Relaxed structures from a DFT study of these cases:
- RuO4 adsorbed on a full inhibitor layer of 2,2,6,6-tetramethyl-3,5-heptanedione (enol) (bound by Hthd → C11H19O2* + ½ H2; 1.3 per nm²) on bare Cu(111)
- the reaction RuO4 → RuO3* + O* at a full inhibitor layer of 2,2,6,6-tetramethyl-3,5-heptanedione (enol) (bound by Hthd → C11H19O2* + ½ H2; 1.3 per nm²) on bare Cu(111)
- RuO4 adsorbed on a full inhibitor layer of 2,2,6,6-tetramethyl-3,5-heptanedione (enol) (bound by Hthd → C11H19O2* + ½ H2; 1.3 per nm²), less one molecule per cell, on bare Cu(111)
- the reaction RuO4 → RuO3* + O* at a full inhibitor layer of 2,2,6,6-tetramethyl-3,5-heptanedione (enol) (bound by Hthd → C11H19O2* + ½ H2; 1.3 per nm²), less one molecule per cell, on bare Cu(111)

They can include metastable forms and reference structures, such as a clean host or a free molecule. Learned potentials proposed many of the starting structures, and made any amorphous part.

A slab (C11Cu108H19O6Ru), relaxed in r2SCAN+rVV10 with the first 54 atoms held:
145
Lattice="13.0813 0 0 -6.5407 11.3288 0 0 0 25" pbc="T T F"
Cu 2.907 0 6
Cu 7.267 0 6
Cu 11.628 0 6
Cu 0.727 1.259 6
Cu 5.087 1.259 6
Cu 9.448 1.259 6
Cu -1.454 2.518 6
Cu 2.907 2.518 6
Cu 7.267 2.518 6
Cu 0.727 3.776 6
Cu 5.087 3.776 6
Cu 9.448 3.776 6
Cu -1.454 5.035 6
Cu 2.907 5.035 6
Cu 7.267 5.035 6
Cu -3.634 6.294 6
Cu 0.727 6.294 6
Cu 5.087 6.294 6
Cu -1.454 7.553 6
Cu 2.907 7.553 6
Cu 7.267 7.553 6
Cu -3.634 8.811 6
Cu 0.727 8.811 6
Cu 5.087 8.811 6
Cu -5.814 10.07 6
Cu -1.453 10.07 6
Cu 2.907 10.07 6
Cu 1.454 0 8.056
Cu 5.814 0 8.056
Cu 10.174 0 8.056
Cu -0.727 1.259 8.056
Cu 3.634 1.259 8.056
Cu 7.994 1.259 8.056
Cu 1.454 2.518 8.056
Cu 5.814 2.518 8.056
Cu 10.174 2.518 8.056
Cu -0.727 3.776 8.056
Cu 3.634 3.776 8.056
Cu 7.994 3.776 8.056
Cu -2.907 5.035 8.056
Cu 1.454 5.035 8.056
Cu 5.814 5.035 8.056
Cu -0.727 6.294 8.056
Cu 3.634 6.294 8.056
Cu 7.994 6.294 8.056
Cu -2.907 7.553 8.056
Cu 1.454 7.553 8.056
Cu 5.814 7.553 8.056
Cu -5.087 8.811 8.056
Cu -0.727 8.811 8.056
Cu 3.634 8.811 8.056
Cu -2.907 10.07 8.056
Cu 1.454 10.07 8.056
Cu 5.814 10.07 8.056
Cu 10.898 1.248 10.08
Cu 2.163 1.265 10.092
Cu 6.536 1.257 10.13
Cu -0.001 2.496 10.111
Cu 4.349 2.495 10.107
Cu 8.722 2.515 10.122
Cu 2.184 3.763 10.113
Cu 6.542 3.759 10.106
Cu 10.882 3.777 10.12
Cu -0.02 5.026 10.103
Cu 4.348 5.031 10.081
Cu 8.711 5.01 10.119
Cu -2.197 6.276 10.104
Cu 2.173 6.291 10.079
Cu 6.536 6.273 10.104
Cu -0.002 7.544 10.08
Cu 4.352 7.544 10.081
Cu 8.721 7.538 10.132
Cu -2.199 8.809 10.111
Cu 2.181 8.803 10.085
Cu 6.532 8.816 10.114
Cu -4.385 10.043 10.087
Cu -0.02 10.05 10.114
Cu 4.356 10.058 10.089
Cu -2.171 11.311 10.083
Cu 2.172 11.313 10.08
Cu 6.544 11.32 10.124
Cu -3.648 11.312 11.978
Cu 9.45 1.203 12.114
Cu 11.621 2.476 12.102
Cu 0.718 3.776 12.124
Cu 5.053 3.819 12.073
Cu 2.889 5.055 12.123
Cu 0.749 6.287 12.12
Cu 5.052 6.309 12.128
Cu 9.415 6.306 12.146
Cu -1.406 7.521 12.076
Cu 2.899 7.543 12.132
Cu 7.223 7.547 12.136
Cu 0.753 8.783 12.124
Cu 5.048 8.793 12.128
Cu 2.895 10.039 12.136
Cu 0.752 11.286 12.126
Cu 5.025 11.303 12.115
Cu 5.126 1.247 12.174
Cu 0.668 1.29 12.218
Cu 7.246 2.455 12.161
Cu 2.873 2.579 12.208
Cu 9.467 3.706 12.185
Cu -1.398 5.018 12.17
Cu 7.216 5.078 12.152
Cu -3.663 8.746 12.201
Cu -1.381 10.031 12.209
Cu 7.194 10.018 12.223
O 3.689 1.345 13.523
O -2.841 9.958 13.529
O -5.205 11.323 13.549
O 7.781 3.744 13.725
O -2.89 5.091 13.738
H 5.252 3.486 14.253
H -1.448 7.21 14.274
H 6.722 1.428 14.499
H -0.391 4.933 14.568
Ru -3.623 11.317 14.634
C 7.855 3.854 15.01
C 10.015 5.11 15.018
C 5.396 3.711 15.318
C -1.775 7.208 15.323
H -2.694 7.794 15.392
H 5.312 4.792 15.455
C 6.829 1.664 15.564
C 8.899 4.539 15.635
C -0.67 4.97 15.627
C 6.747 3.179 15.814
C -1.963 5.774 15.838
H 7.781 1.256 15.909
H 4.582 3.218 15.853
H -0.997 7.712 15.9
H -0.776 3.944 15.987
H 6.017 1.163 16.096
H 0.15 5.446 16.168
O 2.951 0.014 16.302
H 8.859 4.6 16.708
C 6.852 3.436 17.318
C -2.273 5.829 17.335
H -3.186 6.393 17.538
H 6.794 4.501 17.552
H 7.776 3.033 17.736
H 6.019 2.939 17.818
H -2.368 4.832 17.768
H -1.452 6.334 17.846

A slab (C11Cu108H19O6Ru), relaxed in r2SCAN+rVV10 with the first 54 atoms held:
145
Lattice="13.0813 0 0 -6.5407 11.3288 0 0 0 25" pbc="T T F"
Cu 2.907 0 6
Cu 7.267 0 6
Cu 11.628 0 6
Cu 0.727 1.259 6
Cu 5.087 1.259 6
Cu 9.448 1.259 6
Cu -1.454 2.518 6
Cu 2.907 2.518 6
Cu 7.267 2.518 6
Cu 0.727 3.776 6
Cu 5.087 3.776 6
Cu 9.448 3.776 6
Cu -1.454 5.035 6
Cu 2.907 5.035 6
Cu 7.267 5.035 6
Cu -3.634 6.294 6
Cu 0.727 6.294 6
Cu 5.087 6.294 6
Cu -1.454 7.553 6
Cu 2.907 7.553 6
Cu 7.267 7.553 6
Cu -3.634 8.811 6
Cu 0.727 8.811 6
Cu 5.087 8.811 6
Cu -5.814 10.07 6
Cu -1.453 10.07 6
Cu 2.907 10.07 6
Cu 1.454 0 8.056
Cu 5.814 0 8.056
Cu 10.174 0 8.056
Cu -0.727 1.259 8.056
Cu 3.634 1.259 8.056
Cu 7.994 1.259 8.056
Cu 1.454 2.518 8.056
Cu 5.814 2.518 8.056
Cu 10.174 2.518 8.056
Cu -0.727 3.776 8.056
Cu 3.634 3.776 8.056
Cu 7.994 3.776 8.056
Cu -2.907 5.035 8.056
Cu 1.454 5.035 8.056
Cu 5.814 5.035 8.056
Cu -0.727 6.294 8.056
Cu 3.634 6.294 8.056
Cu 7.994 6.294 8.056
Cu -2.907 7.553 8.056
Cu 1.454 7.553 8.056
Cu 5.814 7.553 8.056
Cu -5.087 8.811 8.056
Cu -0.727 8.811 8.056
Cu 3.634 8.811 8.056
Cu -2.907 10.07 8.056
Cu 1.454 10.07 8.056
Cu 5.814 10.07 8.056
Cu 10.897 1.247 10.08
Cu 2.162 1.265 10.092
Cu 6.535 1.256 10.13
Cu -0.002 2.495 10.111
Cu 4.348 2.494 10.108
Cu 8.722 2.514 10.122
Cu 2.184 3.761 10.114
Cu 6.542 3.758 10.106
Cu 10.881 3.776 10.12
Cu -0.02 5.024 10.103
Cu 4.348 5.03 10.081
Cu 8.711 5.009 10.12
Cu -2.197 6.275 10.104
Cu 2.173 6.29 10.079
Cu 6.535 6.272 10.104
Cu -0.002 7.543 10.08
Cu 4.351 7.543 10.081
Cu 8.721 7.537 10.132
Cu -2.199 8.808 10.111
Cu 2.181 8.801 10.085
Cu 6.532 8.814 10.113
Cu -4.385 10.043 10.088
Cu -0.02 10.049 10.114
Cu 4.355 10.057 10.089
Cu -2.172 11.31 10.084
Cu 2.171 11.312 10.08
Cu 6.544 11.32 10.124
Cu -3.648 11.314 11.979
Cu 9.45 1.202 12.114
Cu 11.62 2.475 12.103
Cu 0.719 3.774 12.125
Cu 5.054 3.818 12.073
Cu 2.889 5.053 12.123
Cu 0.749 6.286 12.12
Cu 5.052 6.307 12.128
Cu 9.414 6.305 12.146
Cu -1.405 7.52 12.075
Cu 2.899 7.541 12.132
Cu 7.223 7.545 12.136
Cu 0.753 8.781 12.125
Cu 5.048 8.792 12.128
Cu 2.895 10.038 12.136
Cu 0.752 11.285 12.126
Cu 5.024 11.302 12.115
Cu 5.127 1.246 12.175
Cu 0.667 1.289 12.219
Cu 7.246 2.454 12.162
Cu 2.874 2.578 12.212
Cu 9.467 3.705 12.186
Cu -1.398 5.017 12.171
Cu 7.216 5.076 12.152
Cu -3.662 8.746 12.199
Cu -1.382 10.03 12.207
Cu 7.193 10.015 12.22
O 3.691 1.339 13.523
O -2.837 9.951 13.533
O -5.201 11.318 13.545
O 7.791 3.744 13.726
O -2.887 5.103 13.739
H 5.251 3.513 14.253
H -1.509 7.26 14.278
H 6.706 1.448 14.502
H -0.383 5.007 14.552
Ru -3.622 11.309 14.634
C 7.859 3.865 15.01
C 10.016 5.127 15.019
C 5.399 3.744 15.316
C -1.81 7.242 15.335
H 5.328 4.826 15.446
H -2.735 7.814 15.43
C 6.812 1.684 15.566
C 8.9 4.555 15.636
C -0.661 5.023 15.611
C 6.745 3.199 15.814
C -1.967 5.8 15.838
H 7.759 1.265 15.915
H 4.58 3.264 15.856
H -1.027 7.752 15.9
H -0.747 3.99 15.956
H 5.994 1.192 16.097
H 0.151 5.506 16.159
O -3.576 11.316 16.302
H 8.856 4.623 16.707
C 6.851 3.457 17.318
C -2.268 5.838 17.337
H 6.799 4.523 17.551
H -3.185 6.39 17.552
H 7.773 3.049 17.736
H 6.016 2.965 17.818
H -2.351 4.835 17.76
H -1.449 6.344 17.848

A slab (C11Cu108H19O6Ru), relaxed in r2SCAN+rVV10 with the first 54 atoms held:
145
Lattice="13.0813 0 0 -6.5407 11.3288 0 0 0 25" pbc="T T F"
Cu 2.907 0 6
Cu 7.267 0 6
Cu 11.628 0 6
Cu 0.727 1.259 6
Cu 5.087 1.259 6
Cu 9.448 1.259 6
Cu -1.454 2.518 6
Cu 2.907 2.518 6
Cu 7.267 2.518 6
Cu 0.727 3.776 6
Cu 5.087 3.776 6
Cu 9.448 3.776 6
Cu -1.454 5.035 6
Cu 2.907 5.035 6
Cu 7.267 5.035 6
Cu -3.634 6.294 6
Cu 0.727 6.294 6
Cu 5.087 6.294 6
Cu -1.454 7.553 6
Cu 2.907 7.553 6
Cu 7.267 7.553 6
Cu -3.634 8.811 6
Cu 0.727 8.811 6
Cu 5.087 8.811 6
Cu -5.814 10.07 6
Cu -1.453 10.07 6
Cu 2.907 10.07 6
Cu 1.454 0 8.056
Cu 5.814 0 8.056
Cu 10.174 0 8.056
Cu -0.727 1.259 8.056
Cu 3.634 1.259 8.056
Cu 7.994 1.259 8.056
Cu 1.454 2.518 8.056
Cu 5.814 2.518 8.056
Cu 10.174 2.518 8.056
Cu -0.727 3.776 8.056
Cu 3.634 3.776 8.056
Cu 7.994 3.776 8.056
Cu -2.907 5.035 8.056
Cu 1.454 5.035 8.056
Cu 5.814 5.035 8.056
Cu -0.727 6.294 8.056
Cu 3.634 6.294 8.056
Cu 7.994 6.294 8.056
Cu -2.907 7.553 8.056
Cu 1.454 7.553 8.056
Cu 5.814 7.553 8.056
Cu -5.087 8.811 8.056
Cu -0.727 8.811 8.056
Cu 3.634 8.811 8.056
Cu -2.907 10.07 8.056
Cu 1.454 10.07 8.056
Cu 5.814 10.07 8.056
Cu 2.182 1.248 10.102
Cu 10.897 1.238 10.147
Cu 6.544 1.251 10.088
Cu -0.009 2.506 10.099
Cu 4.33 2.503 10.124
Cu 8.722 2.523 10.13
Cu 2.169 3.753 10.122
Cu 6.536 3.756 10.091
Cu 10.874 3.773 10.126
Cu -0.013 5.018 10.094
Cu 4.356 5.017 10.075
Cu 8.718 5.023 10.128
Cu -2.193 6.281 10.123
Cu 2.178 6.273 10.074
Cu 6.528 6.288 10.079
Cu -0.006 7.541 10.077
Cu 8.719 7.532 10.109
Cu 4.359 7.555 10.119
Cu -2.184 8.808 10.076
Cu 2.177 8.795 10.085
Cu 6.526 8.808 10.098
Cu -0.005 10.05 10.08
Cu -4.388 10.06 10.108
Cu 4.367 10.066 10.121
Cu -2.172 11.319 10.074
Cu 2.181 11.326 10.096
Cu 6.534 11.321 10.12
Cu 0.775 1.186 12.109
Cu 5.074 1.23 12.125
Cu 7.178 2.498 12.138
Cu 11.563 2.494 12.128
Cu 5.055 3.764 12.139
Cu 0.775 3.855 12.141
Cu 7.171 5.03 12.093
Cu 2.924 5.052 12.115
Cu 0.749 6.34 12.1
Cu 5.057 6.265 12.124
Cu 2.886 7.532 12.123
Cu 7.25 7.51 12.097
Cu -1.438 7.579 12.108
Cu -3.61 8.802 12.111
Cu 0.719 8.802 12.131
Cu -1.447 10.05 12.13
Cu 2.863 10.036 12.099
Cu -3.581 11.271 12.093
Cu 0.678 11.289 12.098
Cu 9.396 1.184 12.154
Cu 9.363 3.77 12.2
Cu -1.442 5.099 12.153
Cu -3.652 6.35 12.194
Cu 5.029 8.726 12.218
Cu -5.736 10.015 12.212
Cu 11.618 0.06 12.291
Cu 2.94 2.508 12.255
O 5.83 9.996 13.314
O -0.807 3.804 13.517
O 1.543 2.176 13.654
O 8.872 2.358 13.772
O 9.437 5.09 13.816
Ru -0.204 2.196 14.327
H 2.414 11.127 14.255
H -1.859 6.932 14.422
H 8.747 7.477 14.562
H 6.765 0.96 14.683
C 8.966 2.463 15.054
C 9.514 4.908 15.082
H 10.346 0.032 15.332
C 2.717 11.299 15.296
C -1.864 6.659 15.484
H -1.09 5.904 15.639
C 8.769 7.214 15.624
C 7.058 1.086 15.731
O -0.836 1.448 15.665
C 9.306 3.661 15.686
C 8.587 1.225 15.865
C -3.246 6.148 15.917
H 7.772 6.869 15.909
H 2.396 10.425 15.868
H 6.541 1.962 16.127
H -1.607 7.554 16.055
H -4.089 8.123 16.186
H 6.723 0.205 16.282
H 9.391 3.628 16.756
C 8.959 1.344 17.344
C -3.218 5.872 17.42
H 10.032 1.507 17.469
H -2.449 5.144 17.685
H 8.7 0.412 17.849
H 8.414 2.147 17.842
H 8.898 5.514 17.785
H -2.991 6.801 17.945

A slab (C11Cu108H19O6Ru), relaxed in r2SCAN+rVV10 with the first 54 atoms held:
145
Lattice="13.0813 0 0 -6.5407 11.3288 0 0 0 25" pbc="T T F"
Cu 2.907 0 6
Cu 7.267 0 6
Cu 11.628 0 6
Cu 0.727 1.259 6
Cu 5.087 1.259 6
Cu 9.448 1.259 6
Cu -1.454 2.518 6
Cu 2.907 2.518 6
Cu 7.267 2.518 6
Cu 0.727 3.776 6
Cu 5.087 3.776 6
Cu 9.448 3.776 6
Cu -1.454 5.035 6
Cu 2.907 5.035 6
Cu 7.267 5.035 6
Cu -3.634 6.294 6
Cu 0.727 6.294 6
Cu 5.087 6.294 6
Cu -1.454 7.553 6
Cu 2.907 7.553 6
Cu 7.267 7.553 6
Cu -3.634 8.811 6
Cu 0.727 8.811 6
Cu 5.087 8.811 6
Cu -5.814 10.07 6
Cu -1.453 10.07 6
Cu 2.907 10.07 6
Cu 1.454 0 8.056
Cu 5.814 0 8.056
Cu 10.174 0 8.056
Cu -0.727 1.259 8.056
Cu 3.634 1.259 8.056
Cu 7.994 1.259 8.056
Cu 1.454 2.518 8.056
Cu 5.814 2.518 8.056
Cu 10.174 2.518 8.056
Cu -0.727 3.776 8.056
Cu 3.634 3.776 8.056
Cu 7.994 3.776 8.056
Cu -2.907 5.035 8.056
Cu 1.454 5.035 8.056
Cu 5.814 5.035 8.056
Cu -0.727 6.294 8.056
Cu 3.634 6.294 8.056
Cu 7.994 6.294 8.056
Cu -2.907 7.553 8.056
Cu 1.454 7.553 8.056
Cu 5.814 7.553 8.056
Cu -5.087 8.811 8.056
Cu -0.727 8.811 8.056
Cu 3.634 8.811 8.056
Cu -2.907 10.07 8.056
Cu 1.454 10.07 8.056
Cu 5.814 10.07 8.056
Cu 2.165 1.25 10.083
Cu 6.526 1.245 10.082
Cu 10.89 1.24 10.083
Cu 0.003 2.516 10.112
Cu 4.352 2.508 10.088
Cu 8.718 2.518 10.113
Cu 2.171 3.775 10.12
Cu 6.539 3.759 10.08
Cu 10.884 3.767 10.119
Cu -0.015 5.007 10.082
Cu 4.343 5.016 10.119
Cu 8.727 5.036 10.147
Cu -2.202 6.282 10.133
Cu 2.203 6.28 10.086
Cu 6.533 6.282 10.079
Cu 4.344 7.545 10.119
Cu 8.726 7.528 10.149
Cu -0.017 7.556 10.08
Cu -2.201 8.797 10.121
Cu 2.171 8.788 10.12
Cu 6.539 8.803 10.079
Cu -4.364 10.046 10.114
Cu 0.001 10.048 10.114
Cu 4.352 10.055 10.088
Cu -2.191 11.322 10.084
Cu 2.165 11.315 10.083
Cu 6.527 11.318 10.081
Cu 0.748 6.282 11.968
Cu 2.894 0.001 12.123
Cu 7.261 0.014 12.124
Cu 0.721 1.215 12.124
Cu 5.081 1.244 12.135
Cu 9.436 1.227 12.122
Cu 2.925 2.45 12.112
Cu 7.232 2.488 12.118
Cu 11.624 2.454 12.109
Cu 5.08 3.735 12.13
Cu -1.466 4.959 12.142
Cu 7.179 5.009 12.099
Cu 5.074 6.276 12.139
Cu 7.177 7.55 12.099
Cu -1.467 7.602 12.141
Cu 5.08 8.819 12.128
Cu -1.462 10.104 12.113
Cu 2.923 10.104 12.11
Cu 7.23 10.068 12.118
Cu 5.082 11.313 12.135
Cu 0.717 3.678 12.211
Cu 9.414 3.688 12.192
Cu 2.966 4.989 12.221
Cu 2.965 7.567 12.224
Cu -3.669 8.869 12.195
Cu 0.714 8.883 12.212
Cu 9.35 6.28 12.258
O 1.494 4.919 13.539
O -0.871 6.284 13.472
O 1.482 7.633 13.537
O 9.444 4.881 13.845
O -3.651 7.676 13.849
H 11.168 2.881 14.339
H -1.898 9.651 14.339
H 8.65 2.541 14.564
Ru 0.664 6.273 14.619
H -4.422 10.019 14.567
C 9.688 5.026 15.095
C -3.397 7.529 15.097
C 11.213 3.106 15.413
C -1.858 9.436 15.415
C 8.729 2.789 15.627
H -1.014 3.765 15.59
H -1.009 8.774 15.601
C -4.34 9.774 15.63
C -3.298 6.277 15.711
H 11.387 2.163 15.937
H 7.78 3.229 15.942
C 9.901 3.741 15.898
C -3.175 8.813 15.9
H -1.682 10.383 15.93
H -5.291 9.345 15.952
H 8.878 1.857 16.175
H -4.178 10.707 16.174
O 0.579 6.266 16.286
H -3.091 6.276 16.765
C 10.009 3.983 17.405
C -3.068 8.57 17.407
H -2.195 4.582 17.658
H -2.198 7.962 17.659
H 9.118 4.474 17.8
H -3.964 8.089 17.804
H 10.112 3.021 17.909
H -2.954 9.531 17.91

A slab (C11Cu108H19O6Ru), relaxed in r2SCAN+rVV10 with the first 54 atoms held:
145
Lattice="13.0813 0 0 -6.5407 11.3288 0 0 0 25" pbc="T T F"
Cu 2.907 0 6
Cu 7.267 0 6
Cu 11.628 0 6
Cu 0.727 1.259 6
Cu 5.087 1.259 6
Cu 9.448 1.259 6
Cu -1.454 2.518 6
Cu 2.907 2.518 6
Cu 7.267 2.518 6
Cu 0.727 3.776 6
Cu 5.087 3.776 6
Cu 9.448 3.776 6
Cu -1.454 5.035 6
Cu 2.907 5.035 6
Cu 7.267 5.035 6
Cu -3.634 6.294 6
Cu 0.727 6.294 6
Cu 5.087 6.294 6
Cu -1.454 7.553 6
Cu 2.907 7.553 6
Cu 7.267 7.553 6
Cu -3.634 8.811 6
Cu 0.727 8.811 6
Cu 5.087 8.811 6
Cu -5.814 10.07 6
Cu -1.453 10.07 6
Cu 2.907 10.07 6
Cu 1.454 0 8.056
Cu 5.814 0 8.056
Cu 10.174 0 8.056
Cu -0.727 1.259 8.056
Cu 3.634 1.259 8.056
Cu 7.994 1.259 8.056
Cu 1.454 2.518 8.056
Cu 5.814 2.518 8.056
Cu 10.174 2.518 8.056
Cu -0.727 3.776 8.056
Cu 3.634 3.776 8.056
Cu 7.994 3.776 8.056
Cu -2.907 5.035 8.056
Cu 1.454 5.035 8.056
Cu 5.814 5.035 8.056
Cu -0.727 6.294 8.056
Cu 3.634 6.294 8.056
Cu 7.994 6.294 8.056
Cu -2.907 7.553 8.056
Cu 1.454 7.553 8.056
Cu 5.814 7.553 8.056
Cu -5.087 8.811 8.056
Cu -0.727 8.811 8.056
Cu 3.634 8.811 8.056
Cu -2.907 10.07 8.056
Cu 1.454 10.07 8.056
Cu 5.814 10.07 8.056
Cu 2.165 1.25 10.082
Cu 6.526 1.245 10.082
Cu 10.89 1.24 10.082
Cu 0.003 2.516 10.112
Cu 4.352 2.508 10.088
Cu 8.718 2.518 10.113
Cu 2.171 3.775 10.12
Cu 6.539 3.759 10.081
Cu 10.884 3.767 10.119
Cu -0.015 5.008 10.083
Cu 4.343 5.016 10.119
Cu 8.727 5.036 10.147
Cu -2.202 6.282 10.133
Cu 2.203 6.28 10.086
Cu 6.533 6.281 10.079
Cu 4.344 7.545 10.12
Cu 8.726 7.528 10.149
Cu -0.018 7.556 10.08
Cu -2.201 8.797 10.121
Cu 2.171 8.788 10.121
Cu 6.539 8.803 10.079
Cu -4.364 10.046 10.114
Cu 0.001 10.048 10.114
Cu 4.352 10.055 10.088
Cu -2.19 11.322 10.084
Cu 2.165 11.314 10.082
Cu 6.527 11.318 10.081
Cu 0.75 6.284 11.968
Cu 2.894 0.001 12.123
Cu 7.261 0.014 12.124
Cu 0.722 1.215 12.124
Cu 5.082 1.245 12.135
Cu 9.436 1.227 12.121
Cu 2.925 2.45 12.112
Cu 7.232 2.488 12.118
Cu 11.624 2.453 12.109
Cu 5.08 3.735 12.13
Cu -1.466 4.959 12.14
Cu 7.179 5.008 12.099
Cu 5.074 6.276 12.139
Cu 7.177 7.55 12.099
Cu -1.467 7.603 12.141
Cu 5.079 8.819 12.129
Cu -1.462 10.104 12.113
Cu 2.923 10.104 12.111
Cu 7.23 10.068 12.117
Cu 5.082 11.312 12.135
Cu 0.718 3.677 12.211
Cu 9.415 3.688 12.191
Cu 2.965 4.989 12.222
Cu 2.965 7.568 12.225
Cu -3.669 8.869 12.195
Cu 0.715 8.883 12.214
Cu 9.35 6.279 12.257
O 1.493 4.917 13.541
O -0.871 6.282 13.471
O 1.481 7.632 13.538
O 9.443 4.877 13.846
O -3.653 7.672 13.847
H 11.176 2.89 14.329
H -1.908 9.658 14.341
H 8.657 2.537 14.571
Ru 0.663 6.271 14.619
H -4.43 10.013 14.563
C 9.692 5.023 15.095
C -3.4 7.526 15.097
C 11.225 3.107 15.405
C -1.867 9.438 15.416
C 8.743 2.784 15.633
H -1.003 3.766 15.583
H -1.017 8.775 15.598
C -4.35 9.769 15.627
C -3.298 6.275 15.71
H 11.4 2.161 15.921
C 9.914 3.739 15.897
C -3.183 8.81 15.899
H -5.301 9.336 15.947
H -1.692 10.382 15.936
H 7.795 3.221 15.956
H 8.898 1.851 16.179
H -4.193 10.702 16.171
O 0.567 6.266 16.285
H -3.09 6.275 16.764
C 10.031 3.981 17.403
C -3.078 8.569 17.406
H -2.179 4.59 17.649
H -2.206 7.963 17.66
H 9.137 4.462 17.806
H -3.974 8.085 17.801
H 10.149 3.02 17.906
H -2.968 9.53 17.91

A slab (C11Cu108H19O2), relaxed in r2SCAN+rVV10 with the first 54 atoms held:
140
Lattice="13.0813 0 0 -6.5407 11.3288 0 0 0 25" pbc="T T F"
Cu 2.907 0 6
Cu 7.267 0 6
Cu 11.628 0 6
Cu 0.727 1.259 6
Cu 5.087 1.259 6
Cu 9.448 1.259 6
Cu -1.454 2.518 6
Cu 2.907 2.518 6
Cu 7.267 2.518 6
Cu 0.727 3.776 6
Cu 5.087 3.776 6
Cu 9.448 3.776 6
Cu -1.454 5.035 6
Cu 2.907 5.035 6
Cu 7.267 5.035 6
Cu -3.634 6.294 6
Cu 0.727 6.294 6
Cu 5.087 6.294 6
Cu -1.454 7.553 6
Cu 2.907 7.553 6
Cu 7.267 7.553 6
Cu -3.634 8.811 6
Cu 0.727 8.811 6
Cu 5.087 8.811 6
Cu -5.814 10.07 6
Cu -1.453 10.07 6
Cu 2.907 10.07 6
Cu 1.454 0 8.056
Cu 5.814 0 8.056
Cu 10.174 0 8.056
Cu -0.727 1.259 8.056
Cu 3.634 1.259 8.056
Cu 7.994 1.259 8.056
Cu 1.454 2.518 8.056
Cu 5.814 2.518 8.056
Cu 10.174 2.518 8.056
Cu -0.727 3.776 8.056
Cu 3.634 3.776 8.056
Cu 7.994 3.776 8.056
Cu -2.907 5.035 8.056
Cu 1.454 5.035 8.056
Cu 5.814 5.035 8.056
Cu -0.727 6.294 8.056
Cu 3.634 6.294 8.056
Cu 7.994 6.294 8.056
Cu -2.907 7.553 8.056
Cu 1.454 7.553 8.056
Cu 5.814 7.553 8.056
Cu -5.087 8.811 8.056
Cu -0.727 8.811 8.056
Cu 3.634 8.811 8.056
Cu -2.907 10.07 8.056
Cu 1.454 10.07 8.056
Cu 5.814 10.07 8.056
Cu 6.532 1.237 10.091
Cu 10.891 1.244 10.09
Cu 2.169 1.251 10.089
Cu -0.005 2.51 10.09
Cu 4.352 2.503 10.095
Cu 8.718 2.519 10.118
Cu 2.177 3.766 10.094
Cu 6.532 3.755 10.088
Cu 10.885 3.765 10.112
Cu -0.005 5.023 10.094
Cu 4.353 5.021 10.096
Cu 8.724 5.034 10.148
Cu -2.204 6.28 10.126
Cu 2.179 6.28 10.094
Cu 6.53 6.28 10.083
Cu -0.003 7.537 10.091
Cu 4.353 7.541 10.096
Cu 8.722 7.53 10.146
Cu -2.198 8.797 10.112
Cu 2.177 8.795 10.094
Cu 6.531 8.805 10.088
Cu -4.365 10.044 10.118
Cu -0.005 10.051 10.091
Cu 4.351 10.058 10.095
Cu -2.189 11.318 10.091
Cu 2.168 11.311 10.088
Cu 6.531 11.324 10.091
Cu 2.895 0.014 12.122
Cu 0.718 1.241 12.135
Cu 5.072 1.245 12.137
Cu 9.434 1.208 12.121
Cu 2.894 2.503 12.137
Cu 7.228 2.483 12.124
Cu 11.638 2.471 12.111
Cu 0.732 3.75 12.136
Cu 5.058 3.75 12.139
Cu -1.4 5.009 12.117
Cu 2.896 5.014 12.138
Cu 7.188 5.012 12.103
Cu 0.741 6.276 12.141
Cu 5.049 6.274 12.142
Cu -1.399 7.545 12.109
Cu 2.896 7.534 12.138
Cu 7.184 7.539 12.1
Cu 0.732 8.8 12.137
Cu 5.057 8.799 12.139
Cu 2.893 10.046 12.137
Cu -1.444 10.078 12.117
Cu 7.227 10.067 12.122
Cu 0.718 11.308 12.136
Cu 5.07 11.304 12.136
Cu 9.419 3.686 12.19
Cu 9.406 6.278 12.239
Cu -3.658 8.868 12.19
O 9.767 4.881 13.831
O -3.451 7.662 13.842
H 10.961 2.664 14.444
H 8.424 2.708 14.519
H -4.816 9.786 14.497
H -2.276 9.902 14.498
C 9.737 5.017 15.107
C -3.446 7.518 15.115
C 10.991 2.913 15.51
C 8.481 2.936 15.588
C -4.783 9.559 15.568
C -2.274 9.653 15.564
H -1.167 3.464 15.704
C -3.391 6.265 15.736
H 7.407 8.979 15.819
H -1.342 9.128 15.788
H 7.582 3.492 15.865
C 9.755 3.724 15.924
C -3.499 8.806 15.938
H 8.482 1.986 16.128
H 11.021 1.974 16.066
H -4.822 10.508 16.107
H -2.288 10.59 16.123
H -3.398 6.262 16.81
C 9.805 3.962 17.434
C -3.488 8.561 17.447
H -2.383 4.514 17.729
H 8.924 4.499 17.79
H -4.353 7.979 17.771
H -2.58 8.051 17.772
H 9.827 2.995 17.941
H -3.529 9.524 17.959
